Relaxed structures from a DFT study of these cases:
- an O vacancy with added H near the interface of amorphous Al2O3 on amorphous InGaZnO4
- an O vacancy near the interface of amorphous Al2O3 on amorphous InGaZnO4

They can include metastable forms and reference structures, such as a clean host or a free molecule. Learned potentials proposed many of the starting structures, and made any amorphous part.

A periodic cell (Al52Ga20HIn20O157Zn20, charge +3), relaxed in r2SCAN:
270
Lattice="11 0 0 0 11 0 0 0 25.6374" pbc="T T T"
O 7.548 9.437 0.232
Ga 8.33 3.673 0.276
O 0.302 9.883 0.28
In 2.588 3.852 0.429
Zn 6.959 0.225 0.637
Zn 3.601 0.324 0.617
O 5.699 7.145 0.681
Ga 5.802 5.267 0.992
In 9.399 9.049 1.003
O 5.891 3.175 1.13
In 10.925 6.099 1.129
In 3.58 7.432 1.084
O 1.391 7.636 1.147
O 8.981 5.219 1.18
O 3.911 5.214 1.423
O 9.13 2.547 1.545
Zn 10.991 2.875 1.608
O 3.327 9.677 1.623
O 3.343 2.075 1.69
O 0.522 0.971 1.788
Zn 1.446 9.531 1.875
O 0.97 4.421 2.153
O 5.716 0.153 2.316
Ga 5.422 1.979 2.377
O 8.802 10.572 2.418
O 9.571 7.522 2.528
O 6.364 5.453 2.857
Ga 10.368 0.292 3.042
Zn 8.419 5.797 2.992
O 4.236 7.529 3.126
Zn 4.525 4.699 3.304
Ga 2.719 1.893 3.413
Zn 8.724 2.834 3.37
O 0.363 9.702 3.512
In 4.279 9.754 3.497
O 7.06 1.947 3.574
O 0.929 6.698 3.723
O 4.501 2.703 3.939
Ga 1.243 4.871 3.929
Ga 10.622 7.984 3.975
In 7.339 10.747 4.016
O 2.915 0.277 4.168
O 9.383 4.362 4.323
Zn 2.733 7.123 4.268
In 5.97 7.097 4.343
O 1.588 2.955 4.37
O 6.04 9.183 4.415
O 10.015 1.425 4.453
O 3.094 5.179 4.499
O 7.937 6.783 4.993
Zn 1.59 10.132 5.028
Ga 6.006 2.328 5.051
O 2.968 8.79 5.15
Zn 10.823 3.07 5.407
O 6.414 4.075 5.397
O 8.684 10.049 5.493
O 6.319 0.75 5.794
O 10.602 8.108 5.784
O 0.775 4.865 5.887
H 5.787 4.2 6.135
In 8.407 4.988 6.058
In 2.677 3.926 6.182
O 5.023 6.674 6.241
In 9.774 0.523 6.455
In 8.628 8.219 6.613
Zn 0.296 6.529 6.748
O 0.793 10.678 6.719
In 3.886 8.273 6.949
O 9.768 2.639 7.018
O 1.687 2.422 7.187
Zn 2.519 0.704 7.308
O 4.403 3.823 7.304
O 4.072 10.409 7.33
O 9.434 6.287 7.438
O 1.734 7.647 7.605
In 6.352 10.778 7.623
Zn 5.6 5.518 7.696
O 7.375 4.492 7.829
O 6.961 8.735 7.776
Ga 0.755 9.225 7.899
O 8.407 0.431 8.074
In 8.068 2.568 8.525
O 6.087 1.786 8.616
O 10.05 9.031 8.599
Ga 4.446 2.588 8.692
In 0.27 3.008 8.734
O 4.188 8.299 9.038
Zn 8.605 5.486 9.103
O 3.341 1.122 9.17
O 1.931 9.74 9.317
Ga 3.888 10.169 9.273
O 0.004 1.037 9.383
O 5.773 6.066 9.482
O 9.46 3.776 9.614
Zn 2.227 7.61 9.6
In 6.295 8.134 9.726
O 5.734 10.34 9.755
O 1.689 3.931 9.919
In 9.376 10.932 9.942
Ga 9.939 7.907 10.148
Zn 1.6 0.409 10.215
O 8.268 7.064 10.222
O 4.451 3.479 10.303
O 0.441 6.918 10.321
O 8.107 1.511 10.54
Zn 6.215 1.099 10.591
Ga 4.629 5.279 10.697
O 3.165 6.493 10.838
Ga 2.796 3.003 11.148
O 9.748 9.392 11.278
In 1.188 5.371 11.589
O 2.136 1.409 11.693
In 9.191 2.85 11.77
O 3.365 9.441 11.812
Ga 4.21 7.59 12.043
O 5.879 8.533 11.957
Zn 7.535 6.313 12.056
O 5.228 1.244 12.196
O 10.966 3.728 12.235
O 5.419 5.998 12.219
O 2.948 4.318 12.383
O 8.095 4.544 12.359
Zn 4.941 10.373 12.511
O 10.124 1.081 12.73
Ga 0.927 1.282 13.076
Ga 9.8 8.987 13.101
O 8.296 7.806 13.19
Ga 2.268 9.164 13.338
O 0.538 8.304 13.376
O 3.213 7.426 13.535
Zn 4.295 4.867 13.589
O 0.668 5.638 13.633
Ga 5.944 2.041 13.669
O 7.803 2.198 13.704
Ga 6.696 8.479 13.791
O 1.524 10.782 13.931
O 5.877 3.835 13.999
Al 7.742 4.09 14.043
Al 0.078 4.041 14.054
O 6.237 10.235 14.068
O 1.054 2.586 14.297
Al 0.667 7.025 14.634
O 9.495 9.97 14.593
In 9.299 1.091 14.786
O 9.44 3.842 14.802
O 7.466 5.628 15.004
O 3.159 9.307 15.097
O 5.745 7.66 15.227
O 5.316 1.484 15.356
O 4.133 5.761 15.364
Al 3.647 7.575 15.353
O 10.21 7.27 15.572
Al 1.982 10.481 15.68
Al 6.175 10.969 15.686
O 3.092 3.469 15.802
Al 5.844 5.76 15.842
O 1.975 6.838 15.76
Al 8.653 6.524 16.033
Al 1.424 2.565 16.063
O 0.669 4.307 16.061
Al 2.44 5.105 16.097
Al 9.85 9.007 16.066
O 7.824 0.34 16.212
O 2.282 1.056 16.297
O 8.202 8.283 16.346
O 10.55 1.908 16.407
Al 4.61 2.809 16.398
O 0.493 9.691 16.364
Al 9.833 3.603 16.643
O 5.766 4.149 16.752
O 5.542 9.787 16.811
Al 6.541 8.27 16.947
O 8.092 2.829 17.209
O 8.938 5.171 17.17
O 3.965 7.703 17.296
O 6.67 6.44 17.363
Al 7.3 4.339 17.608
O 2.74 10.204 17.679
Al 7.915 1.179 17.768
O 4.317 1.985 17.917
O 2.529 5.243 17.86
Al 4.197 9.346 17.858
Al 2.656 1.101 18.134
O 1.545 2.612 18.052
Al 0.995 9.61 18.08
Al 2.744 6.907 18.342
O 10.328 3.535 18.48
O 10.195 9.116 18.541
O 6.502 0.566 18.644
Al 1.168 4.332 18.644
O 1.393 7.985 18.587
O 9.342 0.839 18.745
Al 10.903 1.818 18.661
O 6.769 8.536 18.726
O 0.884 0.229 18.835
O 0.136 5.774 18.894
Al 7.226 6.818 19.145
Al 9.473 5.07 19.201
O 7.484 4.762 19.316
O 8.961 6.856 19.334
Al 10.709 7.465 19.279
Al 5.139 1.552 19.457
O 4.569 9.374 19.641
Al 9.496 10.323 19.644
Al 6.402 10.006 19.786
O 3.364 0.926 19.875
O 3.484 6.76 19.944
O 1.904 4.253 20.343
O 6.015 2.827 20.449
O 5.982 6.417 20.361
O 0.46 1.928 20.456
O 8.012 10.201 20.51
Al 0.986 0.209 20.719
Al 4.864 7.787 20.739
Al 6.189 4.645 20.764
O 5.593 0.382 20.882
O 9.798 4.716 20.928
O 2.099 9.78 20.867
Al 3.78 10.515 20.928
O 0.12 7.495 21.015
Al 2.975 5.489 21.051
O 10.461 10.37 21.083
Al 1.33 3.007 21.468
O 6.209 8.805 21.488
O 4.408 4.597 21.638
Al 6.629 1.676 21.792
Al 0.076 5.789 21.795
Al 1.693 8.173 21.765
O 3.627 8.206 22.024
Al 7.629 9.617 22.125
O 8.303 2.333 22.243
O 1.839 6.274 22.156
O 7.229 4.842 22.285
Al 8.916 4.173 22.369
O 1.01 0.474 22.548
O 2.717 2.454 22.505
O 0.446 3.956 22.631
O 3.894 10.928 22.75
Al 4.173 3.371 22.887
Al 10.641 10.225 22.865
O 7.041 0.102 23.023
O 9.088 9.068 22.997
O 5.64 2.398 23.115
O 9.813 5.912 23.099
Al 2.495 0.844 23.297
O 0.8 8.851 23.293
Al 4.152 7.871 23.641
Al 6.624 5.743 23.677
O 5.062 6.416 23.689
Al 9.299 7.444 23.74
Al 5.386 10.793 23.702
Al 8.717 1.66 23.845
O 10.036 0.507 24.224
O 9.359 3.492 24.228
O 7.609 7.144 24.208
Al 0.133 3.908 24.317
O 5.346 9.103 24.268
O 4.094 3.47 24.672
O 2.843 7.981 24.796
O 2.188 0.497 24.969
Al 5.74 2.603 24.975
Al 1.064 8.356 25.01
O 6.76 4.589 25.076
O 5.221 0.772 25.21
O 7.52 1.916 25.16
O 1.026 5.12 25.216
O 10.281 7.63 25.228
Al 6.542 8.179 25.188
O 0.692 2.563 25.359
Al 0.487 0.707 25.504

A periodic cell (Al52Ga20HIn20O157Zn20, charge +1), relaxed in r2SCAN:
270
Lattice="11 0 0 0 11 0 0 0 25.6374" pbc="T T T"
O 7.584 9.474 0.225
Ga 8.296 3.742 0.305
O 0.284 9.912 0.255
In 2.583 3.942 0.476
Zn 6.944 0.244 0.642
Zn 3.55 0.512 0.646
O 5.714 7.191 0.663
Ga 5.708 5.305 1.06
O 8.985 5.308 1.101
In 3.586 7.5 1.072
O 1.397 7.706 1.137
In 9.417 9.078 1.056
O 5.868 3.216 1.159
In 10.953 6.136 1.155
O 3.853 5.371 1.319
O 3.088 2.184 1.602
O 9.062 2.644 1.614
Zn 10.965 2.889 1.621
O 3.354 9.796 1.585
O 0.416 0.973 1.75
Zn 1.477 9.624 1.845
O 0.922 4.453 2.186
O 5.853 0.257 2.343
Ga 5.809 2.089 2.537
O 9.652 7.531 2.544
O 8.815 10.578 2.49
O 6.414 5.55 2.856
Zn 8.461 5.8 2.952
Ga 10.386 0.295 3.095
O 4.311 7.683 3.091
Ga 2.85 1.994 3.387
Zn 8.837 2.864 3.506
O 0.417 9.719 3.508
In 4.299 9.861 3.468
O 1.06 6.711 3.729
O 7.14 2.072 3.839
O 4.598 2.682 3.836
Zn 4.997 4.682 3.924
Ga 1.338 4.87 3.955
Ga 10.738 7.976 3.981
O 2.931 0.344 4.136
In 7.395 10.883 4.132
O 9.361 4.523 4.274
Zn 2.882 7.114 4.27
In 6.034 7.299 4.31
O 1.692 2.99 4.381
O 10.111 1.46 4.501
O 3.216 5.175 4.532
O 6.03 9.368 4.485
O 7.936 6.888 5.012
Zn 1.631 10.181 5.025
O 2.98 8.823 5.136
Ga 5.769 2.404 5.427
O 6.18 4.215 5.511
O 8.777 10.046 5.503
Zn 0.1 2.943 5.62
O 10.667 8.103 5.787
O 0.862 4.859 5.893
O 6.602 0.875 5.955
In 8.273 4.992 5.965
O 5.054 6.779 6.145
In 2.801 3.931 6.247
H 4.266 2.212 6.284
In 9.787 0.519 6.51
In 8.681 8.218 6.611
Zn 0.301 6.495 6.725
O 0.841 10.703 6.732
In 3.891 8.276 6.933
O 1.593 2.444 7.142
O 9.8 2.595 7.071
Zn 2.643 0.806 7.202
O 4.112 10.412 7.32
Zn 5.644 5.321 7.377
O 9.421 6.273 7.39
O 1.754 7.641 7.613
In 6.363 10.793 7.67
O 4.064 4.206 7.838
O 7.446 4.41 7.8
O 7.026 8.775 7.79
Ga 0.804 9.239 7.889
O 8.432 0.406 8.158
In 8.089 2.539 8.525
O 10.105 9.024 8.61
O 6.05 1.862 8.667
Ga 4.402 2.672 8.792
In 0.283 3.008 8.786
Zn 8.594 5.476 9.034
O 4.201 8.299 9.036
O 3.325 1.152 9.133
Ga 3.884 10.173 9.242
O 5.854 6.055 9.256
O 1.959 9.745 9.333
O 0 1.063 9.492
O 9.468 3.777 9.648
Zn 2.254 7.562 9.573
In 6.309 8.093 9.65
O 5.712 10.356 9.777
O 1.692 3.91 10.002
In 9.385 10.931 10.009
Ga 9.967 7.894 10.134
Zn 1.655 0.453 10.189
O 8.301 7.04 10.214
O 0.471 6.913 10.355
O 4.487 3.467 10.486
Ga 4.722 5.31 10.47
Zn 6.18 1.148 10.586
O 8.086 1.507 10.576
O 3.209 6.426 10.793
Ga 2.802 3.048 11.274
O 9.753 9.357 11.298
In 1.151 5.351 11.617
O 2.174 1.403 11.723
In 9.197 2.847 11.745
O 3.376 9.393 11.815
O 5.897 8.507 11.95
Zn 7.572 6.297 12.013
Ga 4.226 7.55 11.988
O 5.458 5.963 12.084
O 5.22 1.215 12.22
O 10.982 3.653 12.267
O 8.129 4.538 12.387
Zn 4.974 10.333 12.455
O 2.793 4.296 12.584
O 10.106 1.038 12.731
Ga 0.916 1.254 13.054
Ga 9.803 8.969 13.116
O 8.308 7.775 13.212
Ga 2.282 9.125 13.326
O 0.544 8.288 13.408
Zn 4.335 4.911 13.478
O 3.256 7.378 13.506
O 0.496 5.642 13.629
Ga 5.926 2.039 13.672
O 7.782 2.18 13.724
Ga 6.694 8.447 13.773
O 1.534 10.754 13.912
O 5.87 3.842 13.996
Al 7.746 4.064 14.048
Al 0.064 4 14.075
O 6.245 10.201 14.066
O 0.984 2.506 14.34
O 9.495 9.953 14.614
Al 0.629 7 14.652
In 9.302 1.084 14.785
O 9.427 3.775 14.834
O 7.474 5.597 15.018
O 3.139 9.257 15.096
O 5.739 7.623 15.217
O 4.134 5.719 15.35
Al 3.65 7.53 15.328
O 5.314 1.463 15.361
O 10.207 7.261 15.635
O 1.977 6.788 15.72
Al 1.969 10.455 15.655
Al 6.179 10.945 15.672
O 3.079 3.424 15.82
Al 5.84 5.713 15.824
O 0.667 4.282 16.049
Al 1.416 2.534 16.082
Al 2.452 5.068 16.082
Al 8.639 6.512 16.054
Al 9.836 9 16.099
O 7.821 0.327 16.215
O 2.268 1.019 16.306
O 8.181 8.27 16.35
Al 4.601 2.777 16.404
O 0.49 9.68 16.365
O 10.54 1.88 16.477
Al 9.815 3.578 16.663
O 5.756 4.116 16.759
O 5.529 9.765 16.795
Al 6.516 8.239 16.934
O 8.076 2.812 17.237
O 8.927 5.15 17.182
O 3.958 7.676 17.291
O 6.661 6.409 17.357
Al 7.284 4.326 17.62
O 2.738 10.18 17.694
Al 7.896 1.158 17.774
O 4.306 1.957 17.924
O 2.516 5.227 17.852
Al 4.194 9.321 17.853
Al 2.644 1.074 18.142
O 1.544 2.6 18.054
Al 0.997 9.599 18.076
Al 2.735 6.888 18.34
O 10.321 3.526 18.491
O 10.179 9.106 18.522
O 6.483 0.541 18.644
Al 10.885 1.799 18.628
Al 1.157 4.318 18.647
O 1.377 7.965 18.565
O 6.742 8.513 18.714
O 0.873 0.219 18.824
O 9.322 0.82 18.752
O 0.12 5.761 18.886
Al 7.206 6.799 19.144
Al 9.46 5.059 19.207
O 7.47 4.754 19.326
O 8.944 6.848 19.321
Al 10.697 7.451 19.267
Al 5.123 1.529 19.468
O 4.552 9.356 19.637
Al 9.477 10.305 19.644
Al 6.382 9.98 19.792
O 3.343 0.907 19.883
O 3.461 6.749 19.949
O 1.878 4.254 20.347
O 5.954 6.4 20.349
O 0.444 1.929 20.438
O 5.997 2.814 20.451
O 7.995 10.18 20.508
Al 0.97 0.212 20.709
Al 4.846 7.774 20.744
Al 6.16 4.635 20.782
O 2.07 9.773 20.849
O 5.571 0.365 20.88
O 9.774 4.722 20.937
Al 3.758 10.49 20.941
O 0.109 7.491 20.998
Al 2.953 5.484 21.062
O 10.447 10.367 21.072
Al 1.296 3.005 21.474
O 6.2 8.788 21.466
O 4.384 4.583 21.634
Al 6.607 1.666 21.81
Al 0.058 5.794 21.806
Al 1.667 8.183 21.769
O 3.613 8.244 22.011
Al 7.598 9.618 22.135
O 8.275 2.344 22.244
O 1.824 6.287 22.159
O 7.196 4.859 22.298
Al 8.882 4.196 22.384
O 0.992 0.484 22.526
O 2.693 2.463 22.497
O 0.431 3.975 22.636
O 3.867 10.938 22.755
Al 4.149 3.372 22.906
Al 10.611 10.244 22.863
O 6.998 0.107 23.008
O 9.066 9.08 22.99
O 5.617 2.4 23.12
O 9.796 5.942 23.094
Al 2.465 0.858 23.297
O 0.772 8.867 23.278
O 5.034 6.443 23.62
Al 4.149 7.911 23.636
Al 6.589 5.763 23.703
Al 5.354 10.829 23.727
Al 9.287 7.466 23.761
Al 8.709 1.717 23.862
O 10.002 0.526 24.192
O 9.314 3.54 24.209
O 7.589 7.167 24.195
Al 0.099 3.936 24.329
O 5.363 9.128 24.253
O 4.07 3.48 24.676
O 2.833 8.047 24.771
O 2.141 0.527 24.956
Al 5.718 2.642 25.006
Al 1.051 8.397 25.012
O 6.705 4.614 25.095
O 5.201 0.807 25.222
O 7.507 1.947 25.171
O 1.004 5.144 25.216
O 10.274 7.663 25.232
Al 6.563 8.221 25.197
O 0.582 2.576 25.346
Al 0.442 0.741 25.503

A periodic cell (Al52Ga20HIn20O157Zn20, charge +1), relaxed in r2SCAN:
270
Lattice="11 0 0 0 11 0 0 0 25.6374" pbc="T T T"
O 7.598 9.477 0.237
Ga 8.295 3.728 0.313
O 0.289 9.913 0.261
In 2.588 3.942 0.489
Zn 6.931 0.241 0.64
Zn 3.562 0.51 0.649
O 5.723 7.188 0.657
Ga 5.717 5.304 1.07
O 8.999 5.294 1.088
In 10.965 6.132 1.144
In 3.599 7.504 1.076
O 1.409 7.705 1.13
In 9.428 9.079 1.077
O 5.887 3.214 1.171
O 3.861 5.375 1.321
O 3.107 2.181 1.605
O 9.056 2.631 1.626
Zn 10.958 2.882 1.631
O 3.372 9.79 1.585
O 0.42 0.968 1.764
Zn 1.495 9.623 1.841
O 0.932 4.442 2.175
O 5.851 0.255 2.329
Ga 5.829 2.078 2.548
O 9.679 7.508 2.539
O 8.847 10.545 2.552
O 6.436 5.55 2.859
Zn 8.482 5.774 2.942
Ga 10.42 0.285 3.134
O 4.358 7.69 3.09
Ga 2.882 1.984 3.39
Zn 8.859 2.827 3.53
O 0.45 9.701 3.507
In 4.345 9.867 3.459
O 1.111 6.699 3.706
O 7.154 2.039 3.857
O 4.625 2.672 3.855
Zn 5.035 4.676 3.944
Ga 1.36 4.858 3.942
Ga 10.779 7.949 3.967
O 2.966 0.336 4.144
In 7.469 10.883 4.212
O 9.368 4.508 4.26
Zn 2.93 7.106 4.269
In 6.084 7.313 4.314
O 1.713 2.978 4.369
O 10.118 1.433 4.543
O 3.242 5.164 4.524
O 6.075 9.386 4.492
O 7.975 6.896 5.031
Zn 1.665 10.154 5.016
O 3.029 8.814 5.136
Ga 5.809 2.384 5.447
O 6.212 4.197 5.518
Zn 0.119 2.891 5.608
O 8.82 10.063 5.622
O 10.721 8.076 5.766
O 0.868 4.834 5.872
O 6.704 0.904 6.03
In 8.302 4.989 5.96
O 5.088 6.762 6.131
In 2.808 3.931 6.231
H 4.304 2.161 6.303
In 9.842 0.485 6.687
Zn 0.345 6.476 6.715
In 8.754 8.206 6.661
O 0.908 10.685 6.733
In 3.949 8.268 6.932
O 1.625 2.43 7.127
O 9.822 2.587 7.093
Zn 2.706 0.793 7.156
O 4.176 10.396 7.322
Zn 5.67 5.312 7.37
O 9.468 6.229 7.377
O 1.825 7.599 7.595
In 6.445 10.787 7.727
O 4.072 4.211 7.819
O 7.467 4.411 7.803
O 7.041 8.754 7.791
Ga 0.859 9.193 7.855
O 8.481 0.399 8.348
In 8.091 2.543 8.531
O 10.152 8.899 8.481
O 6.046 1.868 8.659
Ga 4.398 2.672 8.761
In 0.309 3.021 8.759
Zn 8.614 5.49 9.02
O 4.233 8.283 9.047
O 3.339 1.145 9.106
Ga 3.91 10.158 9.231
O 5.871 6.042 9.258
O 1.987 9.721 9.318
O 0.017 1.045 9.393
O 9.505 3.806 9.643
Zn 2.27 7.547 9.566
In 6.333 8.087 9.646
O 5.716 10.363 9.818
O 1.692 3.925 10.004
Zn 1.673 0.463 10.108
Ga 9.981 7.922 10.068
O 8.316 7.049 10.202
In 9.432 0.172 10.367
O 0.48 6.932 10.367
O 4.484 3.459 10.471
Ga 4.729 5.303 10.457
Zn 6.118 1.205 10.577
O 7.992 1.686 10.629
O 3.211 6.407 10.797
Ga 2.802 3.053 11.262
O 9.749 9.345 11.269
In 1.165 5.368 11.622
O 2.175 1.398 11.674
In 9.191 3.003 11.707
O 3.392 9.377 11.808
Zn 7.557 6.357 11.999
Ga 4.231 7.537 11.988
O 5.91 8.485 11.972
O 5.453 5.948 12.082
O 5.211 1.212 12.242
O 0.013 3.64 12.286
O 10.1 0.988 12.438
O 8.141 4.623 12.432
Zn 4.997 10.323 12.425
O 2.78 4.266 12.61
Ga 0.88 1.234 12.957
Ga 9.809 8.955 13.085
O 8.311 7.793 13.231
Ga 2.28 9.12 13.301
O 0.541 8.284 13.403
Zn 4.345 4.887 13.469
O 3.247 7.372 13.5
O 0.47 5.643 13.622
Ga 5.96 2.02 13.676
O 7.825 2.188 13.72
Ga 6.692 8.457 13.793
O 1.504 10.752 13.861
O 5.887 3.824 13.989
Al 0.054 3.998 14.095
Al 7.74 4.09 14.066
O 6.254 10.213 14.074
O 0.794 2.379 14.349
Al 0.617 6.998 14.646
O 9.515 10.005 14.559
In 9.319 1.117 14.791
O 9.408 3.791 14.855
O 7.456 5.615 15.033
O 3.104 9.258 15.084
O 5.723 7.632 15.226
O 4.126 5.714 15.338
Al 3.631 7.531 15.32
O 5.337 1.471 15.37
O 10.191 7.283 15.622
Al 1.931 10.462 15.612
O 1.964 6.778 15.711
Al 6.188 10.949 15.685
O 3.061 3.401 15.773
Al 5.824 5.736 15.836
O 0.676 4.265 15.982
Al 1.387 2.515 16.068
Al 2.449 5.055 16.059
Al 8.627 6.529 16.058
Al 9.817 9.029 16.051
O 7.837 0.33 16.22
O 2.247 1.009 16.29
O 8.166 8.301 16.323
Al 4.592 2.782 16.393
O 0.461 9.703 16.355
O 10.509 1.885 16.515
Al 9.779 3.58 16.681
O 5.736 4.134 16.764
O 5.518 9.771 16.798
Al 6.509 8.253 16.94
O 8.056 2.826 17.244
O 8.92 5.165 17.184
O 3.945 7.678 17.281
O 6.663 6.424 17.362
Al 7.267 4.346 17.627
O 2.726 10.185 17.697
Al 7.893 1.167 17.782
O 2.504 5.218 17.83
O 4.29 1.963 17.913
Al 4.177 9.323 17.851
O 1.535 2.606 18.035
Al 2.632 1.071 18.134
Al 0.983 9.608 18.068
Al 2.722 6.882 18.328
O 10.318 3.54 18.491
O 1.37 7.968 18.543
O 10.182 9.119 18.543
O 6.473 0.549 18.636
Al 10.875 1.806 18.629
Al 1.159 4.317 18.66
O 6.747 8.524 18.714
O 0.865 0.229 18.819
O 9.311 0.835 18.769
O 0.125 5.767 18.89
Al 9.46 5.072 19.214
Al 7.208 6.812 19.155
O 7.469 4.769 19.331
O 8.947 6.859 19.321
Al 10.7 7.462 19.268
Al 5.113 1.539 19.461
O 4.548 9.359 19.632
Al 9.474 10.317 19.655
Al 6.376 9.989 19.794
O 3.336 0.914 19.877
O 3.453 6.748 19.937
O 1.887 4.252 20.348
O 5.948 6.409 20.348
O 0.448 1.939 20.433
O 5.994 2.822 20.443
O 7.988 10.19 20.51
Al 0.969 0.22 20.709
Al 4.839 7.78 20.741
Al 6.157 4.642 20.789
O 2.068 9.778 20.847
O 5.563 0.374 20.872
O 9.775 4.729 20.94
Al 3.754 10.499 20.937
O 0.113 7.497 20.998
Al 2.953 5.489 21.064
O 10.444 10.383 21.081
Al 1.3 3.006 21.48
O 6.195 8.796 21.46
O 4.384 4.589 21.635
Al 6.605 1.674 21.808
Al 0.058 5.8 21.812
Al 1.668 8.19 21.773
O 3.611 8.242 22.01
Al 7.595 9.621 22.135
O 8.275 2.348 22.241
O 1.824 6.29 22.159
O 7.198 4.866 22.299
Al 8.883 4.2 22.389
O 0.997 0.496 22.524
O 2.698 2.469 22.503
O 0.43 3.977 22.637
O 3.867 10.939 22.752
Al 4.151 3.382 22.914
Al 10.612 10.253 22.869
O 6.994 0.112 23.001
O 9.065 9.084 22.989
O 5.62 2.411 23.119
O 9.795 5.949 23.095
Al 2.469 0.863 23.303
O 0.775 8.876 23.279
O 5.037 6.443 23.612
Al 4.156 7.913 23.635
Al 6.592 5.765 23.71
Al 5.354 10.831 23.723
Al 9.289 7.472 23.767
Al 8.714 1.72 23.86
O 10.006 0.528 24.193
O 9.317 3.539 24.207
O 7.593 7.169 24.198
Al 0.103 3.929 24.332
O 5.375 9.13 24.251
O 4.074 3.483 24.684
O 2.842 8.054 24.769
O 2.145 0.528 24.961
Al 5.724 2.65 25.01
Al 1.059 8.401 25.013
O 6.704 4.609 25.096
O 5.203 0.812 25.213
O 7.511 1.947 25.168
O 1.016 5.139 25.209
O 10.28 7.668 25.234
Al 6.574 8.227 25.203
O 0.578 2.571 25.355
Al 0.446 0.74 25.515
